Relaxed structures: amorphous Si65Ba35 oxynitride with 29% N

A learned potential made each cell by melting and quenching, and DFT then relaxed it at 0 K.

A cell of the glass, with its volume free (Ba15N18O44Si28), relaxed in r2SCAN+rVV10:
105
Lattice="11.7226 0 0 0 11.7226 0 0 0 11.7226" pbc="T T T"
N 1.333 6.362 0.026
Si 11.609 7.36 0.079
O 0.027 8.926 0.368
Ba 5.675 8.461 0.468
O 10.202 3.893 0.594
Si 2.537 7.342 0.804
Si 9.572 5.346 0.882
O 3.846 6.295 0.953
N 10.399 6.763 1.03
O 6.171 5.328 1.233
Si 4.201 2.155 1.577
N 2.666 1.42 1.802
Si 4.665 5.244 1.913
N 3.978 3.779 2.002
Ba 8.36 2.326 2.178
Ba 1.097 3.803 2.271
O 2.069 7.735 2.28
O 5.408 1.272 2.391
O 8.777 5.128 2.353
N 6.397 10.294 2.436
N 7.358 7.58 2.659
O 0.847 11.449 2.775
Si 2.529 0.241 2.995
O 10.964 1.938 3.046
N 3.768 10.829 2.999
Ba 11.554 8.715 3.115
Si 5.331 11.459 3.088
O 4.846 6.14 3.326
Si 8.465 6.388 3.31
Si 7.013 9.151 3.427
O 9.955 11.258 3.487
Si 11.319 0.48 3.567
Si 6.193 6.876 3.776
O 9.682 7.082 4.095
O 7.281 5.844 4.433
O 1.665 4.512 4.549
O 5.913 8.303 4.525
Ba 3.287 8.469 4.512
O 8.163 9.535 4.456
O 7.788 2.256 4.614
O 5.969 0.152 4.656
O 2.409 0.667 4.663
Si 9.325 10.562 4.898
O 1.361 9.887 5.124
O 11.706 0.465 5.178
O 0.192 6.68 5.241
O 9.807 4.83 5.288
Si 7.196 0.99 5.353
Si 10.293 6.339 5.485
O 10.451 9.727 5.563
Si 1.411 11.406 5.59
Si 1.279 5.501 5.704
O 8.487 11.715 5.731
Ba 10.441 2.571 6.051
O 2.53 6.398 6.365
O 3.924 9.64 6.702
Ba 3.769 1.915 6.781
O 6.596 1.37 6.868
O 9.767 6.943 6.859
O 0.503 4.79 6.961
Ba 7.755 5.281 7.025
N 1.812 11.502 7.264
Ba 11.659 8.797 7.457
Ba 6.493 9.939 7.593
N 0.835 2.317 7.845
Si 3.206 5.871 7.796
O 4.817 6.232 7.762
Si 3.196 10.535 7.8
O 8.467 2.909 8.03
N 2.974 4.222 7.974
Si 1.293 3.883 8.15
Si 7.407 1.711 8.294
O 9.422 9.731 8.418
Si 0.916 0.767 8.504
O 7.075 7.423 8.47
O 4.291 11.54 8.451
N 11.072 0.231 8.817
N 8.086 0.323 8.975
Si 5.686 6.856 9.045
O 2.547 9.55 9.002
Si 9.655 11.171 9.133
N 2.448 6.773 9.151
O 6.184 2.17 9.324
O 4.781 8.194 9.441
N 0.752 4.512 9.653
Si 3.153 8.244 9.816
O 1.752 0.682 9.912
Ba 10.358 2.851 9.956
Si 1.054 6.105 10.028
O 11.439 7.149 10.068
N 5.836 5.756 10.292
Ba 8.902 8.198 10.322
O 6.674 10.218 10.581
Si 7.77 11.413 10.623
Ba 3.416 4.185 10.732
N 9.377 10.961 10.876
Si 6.212 2.168 10.983
Ba 3.799 11.4 11.009
O 7.119 3.483 11.391
O 7.227 0.976 11.515
Si 6.81 5.1 11.451
O 8.341 5.691 11.497
N 3.083 8.542 11.459
N 4.706 2.097 11.635
Ba 0.146 11.321 11.665

A cell of the glass, with its volume free (Ba15N18O44Si28), relaxed in r2SCAN+rVV10:
105
Lattice="11.7709 0 0 0 11.7709 0 0 0 11.7709" pbc="T T T"
O 1.987 3.706 0.132
Si 3.556 4.099 0.145
Ba 11.081 4.194 0.091
N 9.683 9.783 0.092
Ba 3.163 0.63 0.181
Si 8.858 11.285 0.195
O 8.437 3.911 0.293
N 0.796 9.476 0.342
O 5.841 9.134 0.498
N 10.071 0.615 0.832
O 7.466 11.177 1.012
Si 0.577 7.98 1.103
O 10.746 7.874 1.744
Si 9.719 9.12 1.695
Si 6.847 9.746 1.653
Si 8.061 4.088 1.838
O 3.971 4.229 1.804
O 6.424 4.123 1.997
N 8.12 8.596 1.958
N 1.627 7.382 2.21
O 0.534 0.416 2.275
N 4.907 1.68 2.321
Si 10.68 0.178 2.373
O 8.642 5.423 2.501
Ba 4.349 7.596 2.525
Si 5.136 3.323 2.565
O 11.01 3.53 2.655
O 8.414 2.777 2.792
Ba 1.597 4.452 2.818
N 10.205 10.368 2.833
O 2.988 11.564 3.127
N 6.342 9.816 3.26
Si 1.554 0.566 3.5
Si 3.86 1.213 3.537
O 2.31 2.026 3.478
Si 9.903 2.799 3.549
O 10.156 1.152 3.598
Si 7.546 8.533 3.68
Si 1.436 7.762 3.851
Ba 7.241 0.447 4.021
O 6.63 7.277 4.134
O 5.145 3.594 4.238
O 2.778 8.543 4.291
O 11.758 8.587 4.252
Si 10.382 9.514 4.392
Ba 10.402 6.179 4.459
N 1.298 6.227 4.565
N 8.945 8.665 4.648
O 0.994 0.152 4.932
O 9.66 3.476 4.984
Ba 7.252 4.951 4.969
N 4.346 1.149 5.117
Ba 3.397 10.462 5.65
O 10.665 10.522 5.647
Si 4.924 2.613 5.709
Si 1.935 5.98 6.076
O 3.571 6.097 6.136
O 6.502 2.169 6.188
Si 0.2 11.336 6.297
O 7.162 11.338 6.563
N 4.287 3.565 6.906
N 1.177 4.73 7.012
O 1.282 7.25 7.02
O 1.239 10.391 7.04
N 6.029 5.858 7.145
O 11.266 0.673 7.2
Si 4.465 5.217 7.217
Ba 6.385 8.661 7.179
Si 6.887 0.978 7.32
Ba 10.323 2.977 7.431
N 10.456 6.041 7.373
Si 0.331 6.031 7.706
O 4.398 10.243 7.963
O 8.195 1.486 8.095
Ba 9.315 10.76 8.16
O 8.036 7.042 8.446
O 5.686 0.786 8.469
O 8.31 4.676 8.471
Si 6.95 5.712 8.517
Si 9.365 6.038 8.612
O 3.81 5.592 8.737
Ba 2.488 3.037 8.768
Ba 2.22 8.842 8.946
Si 4.512 11.487 8.984
O 3.19 0.552 9.34
O 0.697 6.365 9.289
O 7.025 9.389 9.781
O 11.226 8.673 9.897
N 6.207 5.496 9.994
Si 4.667 6.237 10.055
N 4.646 7.931 10.094
N 9.942 6.171 10.192
O 10.97 2.209 10.258
Ba 6.903 2.799 10.268
Si 11.354 7.035 10.273
O 11.373 11.311 10.376
O 8.901 0.326 10.523
Si 5.621 9.232 10.548
O 4.861 10.749 10.465
Si 10.501 0.858 10.902
Si 11.296 9.827 11.131
O 4.391 2.945 11.16
O 3.869 5.621 11.387
O 0.325 6.812 11.7
Ba 7.878 6.783 11.688

A cell of the glass, with its volume free (Ba15N18O44Si28), relaxed in r2SCAN+rVV10:
105
Lattice="11.6219 0 0 0 11.6219 0 0 0 11.6219" pbc="T T T"
O 5.971 2.397 0.124
Si 10.881 1.425 0.241
O 1.826 10.309 0.211
O 4.386 0.315 0.261
O 5.849 5.266 0.304
N 10.479 3.031 0.464
O 9.555 0.586 0.611
Ba 7.182 8.025 0.574
O 8.368 10.044 0.637
Si 5.307 1.32 1.14
N 8.399 4.898 1.054
O 0.478 0.838 1.213
Ba 2.379 5.978 1.237
Si 9.754 6.321 1.178
O 10.985 10.094 1.246
Si 0.855 10.82 1.345
N 11.223 5.543 1.408
Si 9.457 10.799 1.491
O 1.384 3.546 1.573
Si 11.422 3.904 1.645
Si 6.721 4.936 1.677
O 4.125 2.187 2.038
O 6.283 0.578 2.139
Ba 4.324 10.323 2.245
O 6.307 6.378 2.439
O 9.322 7.213 2.455
N 6.223 3.729 2.681
O 1.464 10.575 2.829
Ba 8.365 2.107 2.964
O 10.916 3.348 3.109
O 3.92 7.605 3.145
O 9.342 11.107 3.056
Si 4.778 3.135 3.232
O 1.274 7.521 3.197
O 6.219 8.877 3.19
Si 5.574 7.445 3.414
O 3.565 4.275 3.612
Ba 1.489 2.14 3.87
Ba 10.478 8.967 3.984
Ba 11.234 5.652 4.181
Si 2.539 7.689 4.164
N 3.344 11.619 4.281
Si 2.002 10.616 4.43
N 4.924 2.267 4.759
O 5.717 6.992 4.947
O 2.693 6.369 5.088
N 2.433 9.059 5.145
Si 3.158 4.825 5.162
N 0.63 10.835 5.408
Si 4.125 0.792 5.545
O 8.842 2.578 5.464
N 7.012 4.549 5.604
O 1.875 4.02 5.687
Si 5.735 3.375 5.814
Si 5.954 5.822 6.044
Si 8.575 4.013 6.15
N 4.607 4.722 6.097
O 9.788 5.054 6.059
Ba 6.61 9.497 6.115
Ba 9.906 0.381 6.302
O 9.146 8.941 6.347
Si 1.193 9.504 6.407
O 2.731 1.292 6.459
N 5.076 0.032 6.701
N 0.137 8.308 6.948
O 6.017 2.508 7.135
O 6.303 6.821 7.283
O 7.64 0.174 7.352
Si 6.205 0.914 7.619
Si 10.182 8.632 7.567
O 2.038 10.36 7.628
Si 2.035 0.402 7.67
O 0.466 0.937 7.785
O 8.207 3.884 7.767
Ba 0.231 5.464 7.798
Ba 3.485 3.42 8.239
O 2.609 5.92 8.284
O 10.152 2.397 8.46
O 9.78 7.244 8.561
O 10.18 9.87 8.63
Si 6.228 7.323 8.853
O 6.346 8.925 8.938
Si 0.024 1.967 8.98
Si 9.034 3.466 9.037
O 2.725 0.834 9.053
O 0.98 3.201 9.188
N 6.055 1.093 9.321
O 5.87 3.895 9.661
N 4.914 6.555 9.663
Ba 4.106 10.478 9.734
Si 3.187 6.221 9.752
N 7.368 6.376 9.777
Ba 8.33 11.14 9.831
Si 9.116 6.445 9.89
N 9.671 4.78 9.96
Si 6.501 2.436 10.205
O 11.382 1.068 10.348
Si 5.992 5.391 10.318
N 8.212 2.766 10.398
Ba 0.2 8.715 10.436
O 3.163 4.819 10.625
O 2.428 7.404 10.573
Ba 2.578 2.316 11.335
N 9.597 7.185 11.323
Si 9.121 3.906 11.436

A cell of the glass, with its volume free (Ba15N18O44Si28), relaxed in r2SCAN+rVV10:
105
Lattice="11.5919 0 0 0 11.5919 0 0 0 11.5919" pbc="T T T"
O 8.087 5.662 0.135
O 4.328 9.068 0.114
Si 9.536 0.646 0.154
N 5.442 6.497 0.385
N 11.121 11.526 0.364
O 9.512 2.162 0.566
N 0.755 6.928 0.668
O 11.025 4.552 0.847
Si 5.376 8.135 0.911
O 6.85 8.76 0.853
O 8.316 11.329 0.947
Si 5.136 4.886 0.961
O 3.527 4.678 1.136
O 10.693 9.037 1.118
Ba 0.706 2.426 1.207
O 5.947 0.885 1.651
Si 11.268 10.469 1.737
Ba 3.449 11.008 1.652
Si 0.097 5.723 1.754
Si 7.341 0.293 2.16
Ba 8.826 4.017 2.2
N 5.951 4.238 2.287
O 1.077 10.246 2.491
Si 2.85 4.4 2.648
O 4.76 8.253 2.573
Ba 8.658 8.327 2.559
N 1.371 5.085 2.708
O 10.15 10.937 2.848
N 10.579 6.336 2.907
O 8.283 1.346 2.996
O 2.921 2.824 3.023
Ba 1.941 7.688 3.052
O 6.99 10.746 3.298
O 10.863 1.94 3.36
Si 9.774 0.804 3.636
Si 5.544 5.128 3.608
O 3.901 5.219 3.723
N 6.383 6.613 3.9
Ba 5.144 2.14 4.082
Si 5.306 7.897 4.097
N 4.461 11.081 4.443
Si 10.242 6.356 4.541
Si 6.039 10.626 4.641
N 8.797 5.288 4.874
O 9.884 7.902 4.936
O 6.214 9.011 4.864
O 3.984 7.633 5.038
O 6.161 4.499 5.061
O 1.992 0.349 5.202
N 9.5 0.253 5.169
Si 7.234 5.853 5.257
Ba 1.268 2.866 5.411
Ba 0.061 10.178 5.548
Si 3.276 11.133 5.65
N 11.101 5.466 5.844
O 6.765 11.345 5.919
O 1.506 7.352 5.97
O 9.832 2.949 6.094
O 2.733 9.618 6.137
Si 9.653 4.564 6.213
Si 2.98 8.01 6.32
Si 9.701 1.309 6.412
O 3.908 2.66 6.482
Ba 8.392 9.131 6.58
N 7.028 6.677 6.663
O 11.249 0.941 6.942
Si 0.801 6.049 6.906
O 3.848 0.048 7.149
O 2.003 4.985 7.057
Ba 4.638 5.131 7.386
Si 7 0.302 7.479
N 8.562 0.983 7.647
Si 4.313 1.569 7.562
O 8.853 4.899 7.61
O 5.951 1.538 7.68
O 3.554 7.616 7.747
O 10.688 9.092 7.766
Si 7.847 6.2 8.058
O 1.596 1.781 8.424
N 0.197 6.536 8.411
Si 0.07 1.213 8.513
O 9.017 7.313 8.513
O 6.736 10.687 8.515
Si 10.684 7.764 8.661
Si 9.022 1.722 9.172
O 3.964 1.828 9.159
N 10.594 2.273 9.174
N 6.742 6.017 9.283
Ba 3.499 9.759 9.347
O 0.171 11.343 9.251
O 7.979 2.828 9.653
Si 2.426 1.895 9.859
O 8.907 0.393 10.236
Ba 9.957 4.669 10.153
Ba 2.233 5.791 10.311
O 10.596 8.047 10.319
Ba 8.162 9.364 10.362
O 2.193 3.308 10.557
Ba 6.132 1.757 10.744
Si 0.81 11.091 10.752
N 2.188 0.54 10.873
Si 6.707 5.719 10.909
N 1.244 9.484 11.019
O 5.776 4.257 11.159
Si 0.134 8.316 11.543

A cell of the glass, with its volume free (Ba15N18O44Si28), relaxed in r2SCAN+rVV10:
105
Lattice="11.7239 0 0 0 11.7239 0 0 0 11.7239" pbc="T T T"
N 10.243 11.23 0.067
N 8.086 1.294 0.481
O 9.343 4.298 0.542
O 1.536 6.184 0.53
O 5.676 8.884 0.647
Ba 10.471 6.985 0.693
N 3.645 2.542 0.753
O 7.831 7.335 0.78
O 6.395 3.4 0.943
O 4.096 5.284 1.007
O 7.958 9.985 1.084
Ba 1.043 10.482 1.178
Ba 0.419 3.024 1.332
Si 7.133 8.626 1.435
Si 9.489 10.515 1.375
Ba 4.657 11.697 1.506
Si 2.629 5.836 1.637
Si 3.915 3.772 1.825
Si 8.614 1.447 2.147
O 10.394 9.361 2.057
Si 9.301 4.232 2.293
N 9.772 2.601 2.512
N 2.421 4.344 2.542
Si 6.664 3.435 2.599
O 9.207 11.673 2.596
O 10.403 5.354 2.654
O 2.989 6.973 2.743
N 7.765 4.646 2.906
N 7.164 1.84 2.982
O 6.861 8.52 3.027
O 1.328 0.552 3.208
N 5.045 3.729 3.179
O 3.054 10.281 3.318
O 5.415 0.106 3.82
O 0.385 3.614 4.247
Si 1.916 4.017 4.169
Si 2.073 11.205 4.181
Ba 6.41 6.318 4.35
Si 2.402 7.074 4.272
Si 6.489 1.145 4.395
N 0.962 7.829 4.398
Ba 10.956 1.253 4.576
Ba 9.258 9.589 4.662
Si 4.684 3.264 4.841
N 3.003 2.861 4.902
Ba 5.396 9.729 4.874
N 2.276 5.481 5.049
O 0.809 10.458 4.972
O 3.69 7.709 5.136
O 7.656 0.233 5.183
Ba 10.977 5.982 5.252
O 2.911 0.172 5.488
N 5.836 2.266 5.455
Si 0.782 8.922 5.674
Si 2.48 1.665 6.017
O 4.679 4.598 5.958
O 7.767 7.773 6.003
O 10.994 8.691 6.229
O 0.962 1.778 6.434
Si 3.195 5.165 6.444
O 9.731 11.469 6.645
Si 8.317 0.494 6.702
Si 3.376 8.051 6.77
O 8.514 2.059 7.033
N 1.931 8.858 6.971
O 3.402 6.489 7.371
N 4.727 8.808 7.387
O 3.352 1.838 7.498
O 2.481 4.238 7.609
Si 8.082 7.795 7.61
O 7.088 11.613 7.699
O 11.592 5.457 7.802
O 9.256 6.676 7.848
Ba 6.285 2.663 8.045
Ba 10.856 2.788 7.955
N 8.366 9.29 8.288
Ba 3.354 10.92 8.349
O 6.729 7.186 8.477
Si 2.751 2.955 8.558
Ba 10.93 9.828 8.554
Si 5.598 8.358 8.719
Si 10.447 6.044 8.814
Si 7.492 10.54 8.951
O 0.987 11.633 9.246
O 1.388 2.566 9.391
Ba 1.814 6.353 9.562
O 3.862 3.397 9.684
N 9.873 4.732 9.682
O 11.126 7.222 9.745
N 6.049 9.804 9.656
O 8.406 11.618 9.838
O 4.697 7.794 10.066
Si 1.48 1.054 10.228
O 3.141 1.023 10.272
O 9.923 2.104 10.531
O 7.647 3.373 10.456
N 5.662 1.595 10.686
Si 9.273 3.671 10.747
Si 4.13 2.194 10.919
Si 4.975 9.244 10.937
Si 9.232 0.621 11.076
O 3.623 10.038 11.201
Ba 6.401 5.808 11.252
Si 6.889 2.304 11.523
O 0.962 1.051 11.71

A cell of the glass, with its volume free (Ba15N18O44Si28), relaxed in r2SCAN+rVV10:
105
Lattice="11.742 0 0 0 11.742 0 0 0 11.742" pbc="T T T"
O 11.183 4.434 0.149
N 2.848 11.528 0.133
Si 5.885 4.069 0.316
Ba 4.933 9.681 0.383
Ba 8.088 7.708 0.469
O 7.545 10.255 0.558
O 5.151 1.038 0.669
O 11.634 1.568 0.651
Si 2.968 4.096 0.737
N 2.602 2.413 0.756
O 6.095 5.541 1.01
O 4.06 7.309 0.952
Ba 10.868 10.729 1.29
Si 1.138 1.998 1.548
O 6.352 3.124 1.593
O 1.501 9.773 1.65
Si 2.352 11.121 1.707
Si 11.136 4.356 1.79
Si 4.689 6.153 1.86
Si 6.007 1.547 1.987
O 9.701 3.793 2.147
Si 7.549 10.766 2.111
O 11.353 5.945 2.246
N 7.355 0.673 2.289
N 3.38 4.848 2.254
N 0.808 3.483 2.429
O 1.436 0.62 2.472
O 6.238 9.671 2.645
O 3.658 11.055 2.77
O 8.761 7.504 2.92
N 8.881 10.307 3.071
O 5.464 6.574 3.184
O 4.971 1.569 3.306
Si 2.1 4.245 3.365
Ba 7.727 5.055 3.467
Si 11.65 6.228 3.802
Si 8.693 8.835 3.824
Si 4.368 0.179 3.97
O 1.373 5.569 4.103
Si 5.817 9.469 4.241
O 0.085 7.769 4.269
O 2.526 3.366 4.637
O 5.692 11.126 4.596
O 10.453 5.502 4.669
N 7.217 8.781 4.906
O 4.441 8.959 4.86
Ba 3.799 6.602 4.987
Ba 0.98 0.908 5.233
O 3.467 0.466 5.263
N 9.598 8.766 5.353
Ba 8.008 0.105 5.598
O 6.067 4.823 5.611
Si 11.171 8.281 5.682
Si 8.194 8.073 6.105
Ba 4.545 2.806 6.176
O 8.765 2.753 6.179
Si 9.955 5.692 6.246
N 8.303 6.339 6.233
O 0.444 9.326 6.355
O 10.981 6.985 6.686
Si 6.812 5.538 6.852
O 11.444 2.117 7.028
Ba 3.924 10.147 7.188
O 6.547 1.792 7.349
O 2.923 6.307 7.335
Si 10.077 2.888 7.386
N 10.351 4.569 7.361
Ba 1.217 4.463 7.483
O 1.422 11.378 7.515
Si 7.785 2.791 7.576
N 5.672 6.61 7.622
O 6.512 10.723 7.625
O 8.056 8.511 7.66
Si 0.745 9.952 7.883
N 7.32 4.404 8.025
Si 4.135 5.859 8.269
Si 7.229 9.624 8.549
N 9.025 2.256 8.62
N 4.124 4.206 8.575
O 10.981 10.043 8.568
O 1.774 9.11 8.768
Ba 9.947 6.814 9.193
Si 5.825 7.3 9.23
O 8.459 10.397 9.321
O 4.266 6.855 9.635
N 6.146 8.889 9.608
Si 7.445 4.72 9.712
Ba 6.752 0.731 9.818
Ba 0.916 0.959 9.789
O 0.741 3.434 9.809
O 0.422 6.058 9.919
Si 9.999 10.25 9.896
Si 4.571 3.358 9.954
O 6.922 6.312 9.97
N 4.074 1.726 10.055
N 6.453 3.549 10.5
O 8.858 4.846 10.452
O 10.373 11.609 10.648
Si 0.6 4.699 10.76
O 10.118 8.938 10.857
Ba 1.972 7.804 11.066
Ba 9.403 2.493 11.481
N 4.309 4.118 11.496
Si 3.655 1.259 11.65
O 1.879 5.053 11.729
